Relaxed structures: Pnma TlAgTe(001) on C2/c Nb2O5(100)

2 cells of TlAgTe(001) on 3 of Nb2O5(100), with [010] along [010]; the film is strained by −0.2% and −4.7% in the plane and +3.3% along its normal. The learned potential PET-MAD placed the film on the substrate, for up to three pairs of terminations. DFT then relaxed up to 6 Å on each side of the interface, with the rest of the substrate held and the rest of the film rigid, and the same atoms of each slab alone.

The interface (24 Ag, 36 Nb, 90 O, 24 Te and 24 Tl atoms), relaxed in r2SCAN+rVV10:
198
Lattice="4.868 0 0 0 16.6342 0 0 0 56" pbc="T T F"
O 4.728 2.349 6.877
O 0.142 5.122 6.881
O 4.728 7.894 6.877
O 0.142 10.666 6.881
O 4.728 13.438 6.877
O 0.142 16.211 6.881
Nb 3.782 0.767 7.679
O 2.331 2.125 7.663
Nb 1.077 3.539 7.678
O 2.537 4.896 7.66
Nb 3.782 6.312 7.679
O 2.331 7.67 7.663
Nb 1.077 9.084 7.678
O 2.537 10.441 7.66
Nb 3.782 11.857 7.679
O 2.331 13.214 7.663
Nb 1.077 14.629 7.678
O 2.537 15.986 7.66
O 4.353 0.87 9.47
O 0.513 3.641 9.47
O 4.353 6.415 9.47
O 0.513 9.186 9.47
O 4.353 11.959 9.47
O 0.513 14.73 9.47
O 2.152 0.005 10.806
O 2.714 2.777 10.806
O 2.152 5.55 10.806
O 2.714 8.322 10.806
O 2.152 11.095 10.806
O 2.714 13.867 10.806
Nb 3.685 1.32 11.207
Nb 1.184 4.093 11.207
Nb 3.685 6.865 11.207
Nb 1.184 9.637 11.207
Nb 3.685 12.41 11.207
Nb 1.184 15.182 11.207
O 0.352 2.2 12.013
O 4.516 4.972 12.013
O 0.352 7.744 12.013
O 4.516 10.517 12.013
O 0.352 13.289 12.013
O 4.516 16.061 12.013
O 2.786 1.142 13.105
O 2.082 3.915 13.105
O 2.786 6.687 13.105
O 2.082 9.459 13.105
O 2.786 12.232 13.105
O 2.082 15.004 13.105
Nb 1.259 2.033 13.92
Nb 3.609 4.805 13.92
Nb 1.259 7.578 13.92
Nb 3.609 10.35 13.92
Nb 1.259 13.122 13.92
Nb 3.609 15.895 13.92
O 0.276 0.571 14.302
O 4.592 3.344 14.302
O 0.276 6.116 14.302
O 4.592 8.888 14.302
O 0.276 11.661 14.302
O 4.592 14.433 14.302
O 1.948 2.5 15.642
O 2.92 5.272 15.642
O 1.948 8.045 15.642
O 2.92 10.817 15.642
O 1.948 13.589 15.642
O 2.92 16.362 15.642
O 4.592 1.657 16.981
O 0.276 4.429 16.981
O 4.592 7.201 16.981
O 0.276 9.974 16.981
O 4.592 12.746 16.981
O 0.276 15.518 16.981
Nb 3.609 0.195 17.363
Nb 1.259 2.967 17.363
Nb 3.609 5.739 17.363
Nb 1.259 8.512 17.363
Nb 3.609 11.284 17.363
Nb 1.259 14.057 17.363
O 2.082 1.086 18.179
O 2.786 3.858 18.179
O 2.082 6.63 18.179
O 2.786 9.403 18.179
O 2.082 12.175 18.179
O 2.786 14.947 18.179
O 4.523 0.027 19.279
O 0.355 2.799 19.28
O 4.519 5.572 19.261
O 0.346 8.344 19.279
O 4.514 11.116 19.28
O 0.349 13.889 19.261
Nb 1.174 0.921 20.119
Nb 3.688 3.692 20.069
Nb 1.187 6.465 20.06
Nb 3.694 9.238 20.119
Nb 1.18 12.008 20.069
Nb 3.682 14.783 20.06
O 2.718 2.234 20.481
O 2.162 5.005 20.474
O 2.696 7.774 20.489
O 2.151 10.551 20.48
O 2.707 13.323 20.474
O 2.172 16.091 20.489
O 0.525 1.336 21.843
O 4.394 4.192 21.79
O 0.471 6.866 21.801
O 4.345 9.653 21.843
O 0.476 12.509 21.791
O 4.398 15.183 21.8
O 2.559 0.14 23.422
O 2.297 2.998 23.388
O 2.311 8.457 23.423
O 2.575 11.316 23.389
Nb 1.111 7.051 23.549
Nb 3.759 15.368 23.549
Nb 3.816 4.284 23.572
Nb 1.054 12.601 23.572
Nb 1.152 1.543 23.667
O 2.61 5.743 23.705
Nb 3.719 9.86 23.667
O 2.26 14.06 23.706
O 4.659 2.677 24.323
O 0.213 10.993 24.323
O 4.72 8.168 24.366
O 0.15 16.485 24.366
O 0.244 5.37 24.478
O 4.628 13.687 24.478
Ag 1.688 4.671 26.264
Ag 3.189 12.987 26.266
Te 2.305 1.905 26.498
Te 2.571 10.223 26.499
Tl 4.806 7.73 26.986
Tl 0.078 16.043 26.986
Tl 4.711 3.203 28.282
Tl 0.169 11.521 28.284
Te 2.405 5.923 28.643
Te 2.478 14.241 28.645
Ag 2.436 0.534 28.946
Ag 2.451 8.85 28.948
Ag 0.002 5.896 30.181
Ag 0.014 14.215 30.182
Te 4.866 0.623 30.465
Te 0.02 8.94 30.465
Tl 2.41 3.21 30.989
Tl 2.476 11.527 30.99
Tl 2.442 7.342 32.176
Tl 2.442 15.659 32.176
Te 0.01 4.831 32.784
Te 0.01 13.148 32.784
Ag 0.007 1.877 32.94
Ag 0.007 10.194 32.94
Ag 2.442 4.636 34.291
Ag 2.442 12.953 34.291
Te 2.441 1.686 34.44
Te 2.441 10.003 34.44
Tl 0.009 7.486 35.044
Tl 0.009 15.803 35.044
Tl 0.007 3.336 36.228
Tl 0.007 11.653 36.228
Te 2.441 5.848 36.83
Te 2.441 14.165 36.83
Ag 2.442 0.485 36.98
Ag 2.442 8.802 36.98
Ag 0.008 6.043 38.331
Ag 0.008 14.36 38.331
Te 0.01 0.676 38.484
Te 0.01 8.993 38.484
Tl 2.442 3.191 39.091
Tl 2.442 11.508 39.091
Tl 2.442 7.342 40.263
Tl 2.442 15.659 40.263
Te 0.01 4.831 40.871
Te 0.01 13.148 40.871
Ag 0.007 1.877 41.027
Ag 0.007 10.194 41.027
Ag 2.442 4.636 42.378
Ag 2.442 12.953 42.378
Te 2.441 1.686 42.527
Te 2.441 10.003 42.527
Tl 0.009 7.486 43.131
Tl 0.009 15.803 43.131
Tl 0.009 3.298 44.258
Tl 0.009 11.615 44.258
Te 2.441 5.928 44.874
Te 2.441 14.245 44.874
Ag 2.447 0.608 45.133
Ag 2.447 8.925 45.133
Ag 0.006 5.893 46.474
Ag 0.006 14.21 46.474
Te 0.012 0.543 46.588
Te 0.012 8.86 46.588
Tl 2.444 3.459 46.968
Tl 2.444 11.777 46.968
Ag 0.008 2.517 48.355
Ag 0.008 10.834 48.355
Tl 2.458 7.252 48.738
Tl 2.458 15.569 48.738
Te 0.024 5.034 49.15
Te 0.024 13.351 49.15

The strained slab of Pnma TlAgTe(001) alone (24 Ag, 24 Te and 24 Tl atoms), relaxed in r2SCAN+rVV10:
72
Lattice="4.868 0 0 0 16.6342 0 0 0 36" pbc="T T F"
Te 2.453 1.454 6.518
Te 2.444 9.771 6.518
Tl 0.01 7.536 6.973
Tl 0.02 15.853 6.973
Ag 2.445 3.981 7.299
Ag 2.452 12.298 7.299
Tl 0.012 2.993 8.618
Tl 0.017 11.309 8.618
Te 2.445 5.944 9.084
Te 2.449 14.261 9.084
Ag 2.447 0.586 9.162
Ag 2.449 8.903 9.162
Ag 0.011 5.848 10.53
Ag 0.015 14.165 10.53
Te 0.014 0.577 10.769
Te 0.014 8.894 10.769
Tl 2.448 3.17 11.374
Tl 2.449 11.487 11.374
Tl 2.447 7.298 12.521
Tl 2.447 15.615 12.521
Te 0.015 4.787 13.129
Te 0.015 13.104 13.129
Ag 0.012 1.833 13.285
Ag 0.012 10.15 13.285
Ag 2.447 4.592 14.636
Ag 2.447 12.909 14.636
Te 2.446 1.642 14.786
Te 2.446 9.959 14.786
Tl 0.013 7.442 15.389
Tl 0.013 15.759 15.389
Tl 0.012 3.292 16.573
Tl 0.012 11.609 16.573
Te 2.445 5.804 17.175
Te 2.445 14.121 17.175
Ag 2.447 0.441 17.325
Ag 2.447 8.758 17.325
Ag 0.013 5.999 18.676
Ag 0.013 14.316 18.676
Te 0.015 0.632 18.829
Te 0.015 8.949 18.829
Tl 2.447 3.147 19.436
Tl 2.447 11.464 19.436
Tl 2.447 7.298 20.608
Tl 2.447 15.615 20.608
Te 0.015 4.787 21.216
Te 0.015 13.104 21.216
Ag 0.012 1.833 21.373
Ag 0.012 10.15 21.373
Ag 2.447 4.592 22.723
Ag 2.447 12.909 22.723
Te 2.446 1.642 22.873
Te 2.446 9.959 22.873
Tl 0.013 7.442 23.476
Tl 0.013 15.759 23.476
Tl 0.014 3.254 24.603
Tl 0.014 11.572 24.603
Te 2.446 5.884 25.219
Te 2.446 14.201 25.219
Ag 2.452 0.564 25.478
Ag 2.452 8.881 25.478
Ag 0.011 5.849 26.819
Ag 0.011 14.166 26.819
Te 0.017 0.499 26.933
Te 0.017 8.816 26.933
Tl 2.449 3.416 27.314
Tl 2.449 11.733 27.314
Ag 0.013 2.474 28.7
Ag 0.013 10.79 28.7
Tl 2.463 7.208 29.083
Tl 2.463 15.525 29.083
Te 0.029 4.99 29.496
Te 0.029 13.307 29.496

The interface (24 Ag, 36 Nb, 90 O, 24 Te and 24 Tl atoms), relaxed in r2SCAN+rVV10:
198
Lattice="4.868 0 0 0 16.6342 0 0 0 57.6" pbc="T T F"
O 4.728 2.349 7.286
O 0.142 5.122 7.289
O 4.728 7.894 7.286
O 0.142 10.666 7.289
O 4.728 13.438 7.286
O 0.142 16.211 7.289
Nb 3.782 0.767 8.087
O 2.331 2.125 8.071
Nb 1.077 3.539 8.086
O 2.537 4.896 8.069
Nb 3.782 6.312 8.087
O 2.331 7.67 8.071
Nb 1.077 9.084 8.086
O 2.537 10.441 8.069
Nb 3.782 11.857 8.087
O 2.331 13.214 8.071
Nb 1.077 14.629 8.086
O 2.537 15.986 8.069
O 4.353 0.87 9.878
O 0.513 3.641 9.879
O 4.353 6.415 9.878
O 0.513 9.186 9.879
O 4.353 11.959 9.878
O 0.513 14.73 9.879
O 2.152 0.005 11.215
O 2.714 2.777 11.214
O 2.152 5.55 11.215
O 2.714 8.322 11.214
O 2.152 11.095 11.215
O 2.714 13.867 11.214
Nb 3.685 1.32 11.616
Nb 1.184 4.093 11.616
Nb 3.685 6.865 11.616
Nb 1.184 9.637 11.616
Nb 3.685 12.41 11.616
Nb 1.184 15.182 11.616
O 0.352 2.2 12.422
O 4.516 4.972 12.422
O 0.352 7.744 12.422
O 4.516 10.517 12.422
O 0.352 13.289 12.422
O 4.516 16.061 12.422
O 2.786 1.142 13.513
O 2.082 3.915 13.513
O 2.786 6.687 13.513
O 2.082 9.459 13.513
O 2.786 12.232 13.513
O 2.082 15.004 13.513
Nb 1.259 2.033 14.329
Nb 3.609 4.805 14.329
Nb 1.259 7.578 14.329
Nb 3.609 10.35 14.329
Nb 1.259 13.122 14.329
Nb 3.609 15.895 14.329
O 0.276 0.571 14.711
O 4.592 3.344 14.711
O 0.276 6.116 14.711
O 4.592 8.888 14.711
O 0.276 11.661 14.711
O 4.592 14.433 14.711
O 1.948 2.5 16.05
O 2.92 5.272 16.05
O 1.948 8.045 16.05
O 2.92 10.817 16.05
O 1.948 13.589 16.05
O 2.92 16.362 16.05
O 4.592 1.657 17.39
O 0.276 4.429 17.39
O 4.592 7.201 17.39
O 0.276 9.974 17.39
O 4.592 12.746 17.39
O 0.276 15.518 17.39
Nb 3.609 0.195 17.772
Nb 1.259 2.967 17.772
Nb 3.609 5.739 17.772
Nb 1.259 8.512 17.772
Nb 3.609 11.284 17.772
Nb 1.259 14.057 17.772
O 2.082 1.086 18.587
O 2.786 3.858 18.587
O 2.082 6.63 18.587
O 2.786 9.403 18.587
O 2.082 12.175 18.587
O 2.786 14.947 18.587
O 4.515 0.03 19.686
O 0.352 2.807 19.68
O 4.523 5.577 19.684
O 0.353 8.347 19.686
O 4.516 11.123 19.68
O 0.345 13.895 19.684
Nb 1.181 0.925 20.477
Nb 3.69 3.697 20.485
Nb 1.19 6.466 20.478
Nb 3.687 9.241 20.479
Nb 1.178 12.013 20.483
Nb 3.678 14.783 20.477
O 2.718 2.236 20.889
O 2.167 5.006 20.89
O 2.713 7.781 20.894
O 2.15 10.553 20.888
O 2.7 13.324 20.89
O 2.154 16.099 20.893
O 0.497 1.408 22.204
O 4.395 4.15 22.224
O 0.512 6.901 22.224
O 4.37 9.723 22.205
O 0.47 12.466 22.221
O 4.354 15.222 22.225
O 2.526 11.298 23.946
O 2.494 0.159 23.985
Nb 1.108 1.524 23.981
O 2.347 2.973 23.954
Nb 3.816 4.292 24.001
O 2.629 5.738 23.978
Nb 1.098 7.031 23.999
O 2.354 8.483 23.972
Nb 3.76 9.843 23.984
Nb 1.051 12.606 23.997
O 2.233 14.056 23.974
Nb 3.767 15.342 23.999
O 4.758 8.265 24.707
O 0.085 16.592 24.713
O 0.23 5.451 24.841
O 4.633 13.77 24.837
O 4.738 2.696 24.858
O 0.138 11.008 24.853
Tl 3.017 1.504 26.75
Tl 1.966 9.827 26.759
Ag 0.317 5.123 27.713
Ag 4.636 13.441 27.736
Te 4.619 7.876 27.832
Te 0.386 16.175 27.826
Te 2.692 4.187 28.77
Te 2.268 12.482 28.771
Ag 2.167 7.16 29.106
Ag 2.829 15.483 29.104
Tl 0.195 1.991 29.917
Tl 4.776 10.308 29.93
Tl 4.765 6.105 30.907
Tl 0.22 14.426 30.91
Te 2.525 0.193 31.621
Ag 2.51 3.396 31.573
Te 2.454 8.505 31.625
Ag 2.469 11.715 31.578
Ag 0.054 0.433 33.045
Ag 0.054 8.75 33.045
Te 0.056 3.383 33.198
Te 0.056 11.7 33.198
Tl 2.488 5.898 33.805
Tl 2.488 14.215 33.805
Tl 2.488 1.732 34.977
Tl 2.488 10.049 34.977
Te 0.056 7.538 35.585
Te 0.056 15.855 35.585
Ag 0.054 4.584 35.741
Ag 0.054 12.901 35.741
Ag 2.488 7.343 37.092
Ag 2.488 15.66 37.092
Te 2.488 4.393 37.241
Te 2.488 12.71 37.241
Tl 0.055 1.876 37.844
Tl 0.055 10.193 37.844
Tl 0.053 6.043 39.029
Tl 0.053 14.36 39.029
Te 2.487 0.238 39.63
Te 2.487 8.555 39.63
Ag 2.489 3.192 39.781
Ag 2.489 11.509 39.781
Ag 0.054 0.433 41.132
Ag 0.054 8.75 41.132
Te 0.056 3.383 41.285
Te 0.056 11.7 41.285
Tl 2.488 5.898 41.892
Tl 2.488 14.215 41.892
Tl 2.488 1.732 43.064
Tl 2.488 10.049 43.064
Te 0.056 7.538 43.672
Te 0.056 15.855 43.672
Ag 0.054 4.584 43.828
Ag 0.054 12.901 43.828
Ag 2.49 7.437 45.239
Ag 2.49 15.754 45.239
Te 2.489 4.329 45.369
Te 2.489 12.646 45.369
Tl 0.058 1.954 45.711
Tl 0.058 10.271 45.711
Tl 0.053 6.098 47.028
Tl 0.053 14.415 47.028
Te 2.48 0.085 47.928
Te 2.48 8.402 47.928
Ag 2.498 3.189 48.04
Ag 2.498 11.506 48.04
Ag 0.044 1.357 48.566
Ag 0.044 9.674 48.566
Te 0.066 3.96 49.539
Te 0.066 12.278 49.539
Tl 2.504 5.96 50.362
Tl 2.504 14.277 50.362

The strained slab of Pnma TlAgTe(001) alone (24 Ag, 24 Te and 24 Tl atoms), relaxed in r2SCAN+rVV10:
72
Lattice="4.868 0 0 0 16.6342 0 0 0 38.4" pbc="T T F"
Tl 2.49 1.856 7.324
Tl 2.501 10.172 7.33
Te 0.067 8.13 8.071
Te 0.056 16.447 8.069
Ag 0.059 5.579 9.089
Ag 0.068 13.897 9.087
Ag 2.5 7.443 9.586
Ag 2.492 15.766 9.584
Te 2.494 4.309 9.718
Te 2.501 12.628 9.718
Tl 0.062 1.973 10.586
Tl 0.067 10.292 10.585
Tl 0.066 6.164 11.923
Tl 0.062 14.48 11.922
Te 2.498 0.236 12.272
Te 2.499 8.553 12.272
Ag 2.5 3.383 12.393
Ag 2.5 11.701 12.392
Ag 0.064 0.478 13.812
Ag 0.064 8.795 13.812
Te 0.066 3.428 13.965
Te 0.066 11.745 13.965
Tl 2.498 5.943 14.572
Tl 2.498 14.26 14.572
Tl 2.499 1.777 15.744
Tl 2.499 10.094 15.744
Te 0.066 7.583 16.352
Te 0.066 15.9 16.352
Ag 0.064 4.629 16.508
Ag 0.064 12.946 16.508
Ag 2.498 7.388 17.859
Ag 2.498 15.705 17.859
Te 2.498 4.438 18.008
Te 2.498 12.755 18.008
Tl 0.065 1.921 18.612
Tl 0.065 10.238 18.612
Tl 0.064 6.088 19.796
Tl 0.064 14.405 19.796
Te 2.497 0.282 20.398
Te 2.497 8.599 20.398
Ag 2.499 3.236 20.548
Ag 2.499 11.553 20.548
Ag 0.064 0.478 21.899
Ag 0.064 8.795 21.899
Te 0.066 3.428 22.052
Te 0.066 11.745 22.052
Tl 2.498 5.943 22.659
Tl 2.498 14.26 22.659
Tl 2.499 1.777 23.831
Tl 2.499 10.094 23.831
Te 0.066 7.583 24.439
Te 0.066 15.9 24.439
Ag 0.064 4.629 24.595
Ag 0.064 12.946 24.595
Ag 2.5 7.482 26.006
Ag 2.5 15.799 26.006
Te 2.499 4.374 26.137
Te 2.499 12.691 26.137
Tl 0.068 1.999 26.478
Tl 0.068 10.316 26.478
Tl 0.063 6.142 27.795
Tl 0.063 14.46 27.795
Te 2.491 0.13 28.695
Te 2.491 8.447 28.695
Ag 2.509 3.234 28.807
Ag 2.509 11.551 28.807
Ag 0.054 1.401 29.333
Ag 0.054 9.718 29.333
Te 0.076 4.005 30.306
Te 0.076 12.322 30.306
Tl 2.514 6.004 31.129
Tl 2.514 14.321 31.129

The interface (24 Ag, 36 Nb, 90 O, 24 Te and 24 Tl atoms), relaxed in r2SCAN+rVV10:
198
Lattice="4.868 0 0 0 16.6342 0 0 0 60.48" pbc="T T F"
O 4.728 2.349 7.931
O 0.142 5.122 7.935
O 4.728 7.894 7.931
O 0.142 10.666 7.935
O 4.728 13.438 7.931
O 0.142 16.211 7.935
Nb 3.782 0.767 8.733
O 2.331 2.125 8.716
Nb 1.077 3.539 8.732
O 2.537 4.896 8.714
Nb 3.782 6.312 8.733
O 2.331 7.67 8.716
Nb 1.077 9.084 8.732
O 2.537 10.441 8.714
Nb 3.782 11.857 8.733
O 2.331 13.214 8.716
Nb 1.077 14.629 8.732
O 2.537 15.986 8.714
O 4.353 0.87 10.523
O 0.513 3.641 10.524
O 4.353 6.415 10.523
O 0.513 9.186 10.524
O 4.353 11.959 10.523
O 0.513 14.73 10.524
O 2.152 0.005 11.86
O 2.714 2.777 11.86
O 2.152 5.55 11.86
O 2.714 8.322 11.86
O 2.152 11.095 11.86
O 2.714 13.867 11.86
Nb 3.685 1.32 12.261
Nb 1.184 4.093 12.261
Nb 3.685 6.865 12.261
Nb 1.184 9.637 12.261
Nb 3.685 12.41 12.261
Nb 1.184 15.182 12.261
O 0.352 2.2 13.067
O 4.516 4.972 13.067
O 0.352 7.744 13.067
O 4.516 10.517 13.067
O 0.352 13.289 13.067
O 4.516 16.061 13.067
O 2.786 1.142 14.158
O 2.082 3.915 14.158
O 2.786 6.687 14.158
O 2.082 9.459 14.158
O 2.786 12.232 14.158
O 2.082 15.004 14.158
Nb 1.259 2.033 14.974
Nb 3.609 4.805 14.974
Nb 1.259 7.578 14.974
Nb 3.609 10.35 14.974
Nb 1.259 13.122 14.974
Nb 3.609 15.895 14.974
O 0.276 0.571 15.356
O 4.592 3.344 15.356
O 0.276 6.116 15.356
O 4.592 8.888 15.356
O 0.276 11.661 15.356
O 4.592 14.433 15.356
O 1.948 2.5 16.695
O 2.92 5.272 16.695
O 1.948 8.045 16.695
O 2.92 10.817 16.695
O 1.948 13.589 16.695
O 2.92 16.362 16.695
O 4.592 1.657 18.035
O 0.276 4.429 18.035
O 4.592 7.201 18.035
O 0.276 9.974 18.035
O 4.592 12.746 18.035
O 0.276 15.518 18.035
Nb 3.609 0.195 18.417
Nb 1.259 2.967 18.417
Nb 3.609 5.739 18.417
Nb 1.259 8.512 18.417
Nb 3.609 11.284 18.417
Nb 1.259 14.057 18.417
O 2.082 1.086 19.233
O 2.786 3.858 19.233
O 2.082 6.63 19.233
O 2.786 9.403 19.233
O 2.082 12.175 19.233
O 2.786 14.947 19.233
O 4.516 0.031 20.331
O 0.349 2.804 20.329
O 4.521 5.577 20.33
O 0.352 8.348 20.331
O 4.519 11.121 20.329
O 0.347 13.894 20.33
Nb 1.177 0.926 21.138
Nb 3.686 3.696 21.131
Nb 1.184 6.471 21.13
Nb 3.691 9.244 21.137
Nb 1.182 12.014 21.131
Nb 3.684 14.788 21.13
O 2.708 2.237 21.535
O 2.163 5.011 21.534
O 2.712 7.783 21.536
O 2.159 10.554 21.535
O 2.705 13.328 21.534
O 2.156 16.1 21.536
O 0.49 1.376 22.869
O 4.382 4.14 22.866
O 0.507 6.919 22.87
O 4.376 9.694 22.869
O 0.485 12.457 22.865
O 4.362 15.235 22.869
O 2.467 0.117 24.632
O 2.308 2.932 24.593
O 2.581 5.688 24.642
O 2.402 8.431 24.64
O 2.554 11.245 24.596
O 2.284 14.005 24.642
Nb 1.085 1.503 24.658
Nb 3.805 4.264 24.65
Nb 1.098 7.017 24.653
Nb 3.78 9.819 24.658
Nb 1.061 12.582 24.65
Nb 3.769 15.335 24.651
O 0.189 5.444 25.436
O 4.676 13.761 25.435
O 4.692 2.675 25.498
O 4.811 8.252 25.452
O 0.17 10.993 25.499
O 0.058 16.567 25.451
Tl 2.87 1.312 27.534
Tl 1.949 9.638 27.531
Te 4.654 7.799 28.959
Te 0.148 16.114 28.964
Ag 0.053 2.038 29.968
Ag 4.767 10.353 29.967
Ag 2.556 0.165 30.558
Te 2.472 3.29 30.571
Ag 2.25 8.472 30.554
Te 2.345 11.605 30.574
Tl 0.012 5.586 31.286
Tl 4.8 13.899 31.291
Tl 4.861 1.395 32.785
Tl 4.813 9.712 32.784
Te 2.398 7.287 33.141
Te 2.41 15.604 33.141
Ag 2.412 4.2 33.245
Ag 2.4 12.515 33.247
Ag 4.838 7.095 34.646
Ag 4.838 15.412 34.646
Te 4.84 4.145 34.799
Te 4.84 12.462 34.799
Tl 2.404 1.63 35.406
Tl 2.404 9.947 35.406
Tl 2.404 5.796 36.578
Tl 2.404 14.113 36.578
Te 4.84 8.307 37.186
Te 4.84 16.624 37.186
Ag 4.838 2.943 37.342
Ag 4.838 11.261 37.342
Ag 2.404 0.185 38.693
Ag 2.404 8.502 38.693
Te 2.404 3.135 38.842
Te 2.404 11.452 38.842
Tl 4.839 5.652 39.446
Tl 4.839 13.969 39.446
Tl 4.837 1.485 40.63
Tl 4.837 9.802 40.63
Te 2.403 7.29 41.231
Te 2.403 15.607 41.231
Ag 2.405 4.336 41.382
Ag 2.405 12.653 41.382
Ag 4.838 7.095 42.733
Ag 4.838 15.412 42.733
Te 4.84 4.145 42.886
Te 4.84 12.462 42.886
Tl 2.404 1.63 43.493
Tl 2.404 9.947 43.493
Tl 2.404 5.796 44.665
Tl 2.404 14.113 44.665
Te 4.84 8.307 45.273
Te 4.84 16.624 45.273
Ag 4.838 2.943 45.429
Ag 4.838 11.261 45.429
Ag 2.406 0.107 46.805
Ag 2.406 8.424 46.805
Te 2.404 3.132 46.973
Te 2.404 11.45 46.973
Tl 4.841 5.571 47.215
Tl 4.841 13.888 47.215
Tl 4.836 1.488 48.826
Tl 4.836 9.805 48.826
Ag 2.41 4.375 49.524
Te 2.398 7.47 49.473
Ag 2.41 12.692 49.524
Te 2.398 15.787 49.473
Ag 4.831 6.188 50.031
Ag 4.831 14.505 50.031
Te 4.849 3.708 51.25
Te 4.849 12.025 51.25
Tl 2.412 5.511 52.475
Tl 2.412 13.828 52.475

The strained slab of Pnma TlAgTe(001) alone (24 Ag, 24 Te and 24 Tl atoms), relaxed in r2SCAN+rVV10:
72
Lattice="4.868 0 0 0 16.6342 0 0 0 38.4" pbc="T T F"
Tl 2.403 1.393 6.824
Tl 2.392 9.711 6.822
Te 4.818 7.817 8.04
Te 4.834 16.135 8.04
Ag 4.838 2.003 9.174
Ag 4.844 10.319 9.175
Ag 2.401 0.143 9.699
Ag 2.393 8.46 9.7
Te 2.403 3.278 9.758
Te 2.406 11.595 9.759
Tl 4.834 5.599 10.433
Tl 4.837 13.917 10.432
Tl 4.832 1.38 11.984
Tl 4.829 9.697 11.985
Te 2.397 7.269 12.283
Te 2.399 15.587 12.282
Ag 2.4 4.202 12.431
Ag 2.399 12.52 12.432
Ag 4.832 7.072 13.817
Ag 4.832 15.389 13.817
Te 4.833 4.122 13.97
Te 4.833 12.439 13.97
Tl 2.398 1.607 14.577
Tl 2.398 9.924 14.577
Tl 2.398 5.773 15.749
Tl 2.398 14.09 15.749
Te 4.833 8.285 16.357
Te 4.833 16.602 16.357
Ag 4.831 2.921 16.514
Ag 4.831 11.238 16.514
Ag 2.397 0.163 17.864
Ag 2.397 8.48 17.864
Te 2.397 3.112 18.014
Te 2.397 11.43 18.014
Tl 4.832 5.63 18.617
Tl 4.832 13.947 18.617
Tl 4.831 1.463 19.801
Tl 4.831 9.78 19.801
Te 2.396 7.268 20.403
Te 2.396 15.585 20.403
Ag 2.398 4.314 20.553
Ag 2.398 12.631 20.553
Ag 4.832 7.072 21.904
Ag 4.832 15.389 21.904
Te 4.833 4.122 22.057
Te 4.833 12.439 22.057
Tl 2.398 1.607 22.664
Tl 2.398 9.924 22.664
Tl 2.398 5.773 23.836
Tl 2.398 14.09 23.836
Te 4.833 8.285 24.444
Te 4.833 16.602 24.444
Ag 4.831 2.921 24.601
Ag 4.831 11.238 24.601
Ag 2.4 0.085 25.976
Ag 2.4 8.402 25.976
Te 2.398 3.11 26.144
Te 2.398 11.427 26.144
Tl 4.835 5.548 26.386
Tl 4.835 13.865 26.386
Tl 4.829 1.466 27.998
Tl 4.829 9.783 27.998
Te 2.392 7.448 28.645
Te 2.392 15.765 28.645
Ag 2.403 4.352 28.695
Ag 2.403 12.669 28.695
Ag 4.824 6.166 29.203
Ag 4.824 14.483 29.203
Te 4.843 3.686 30.422
Te 4.843 12.003 30.422
Tl 2.406 5.489 31.646
Tl 2.406 13.806 31.646
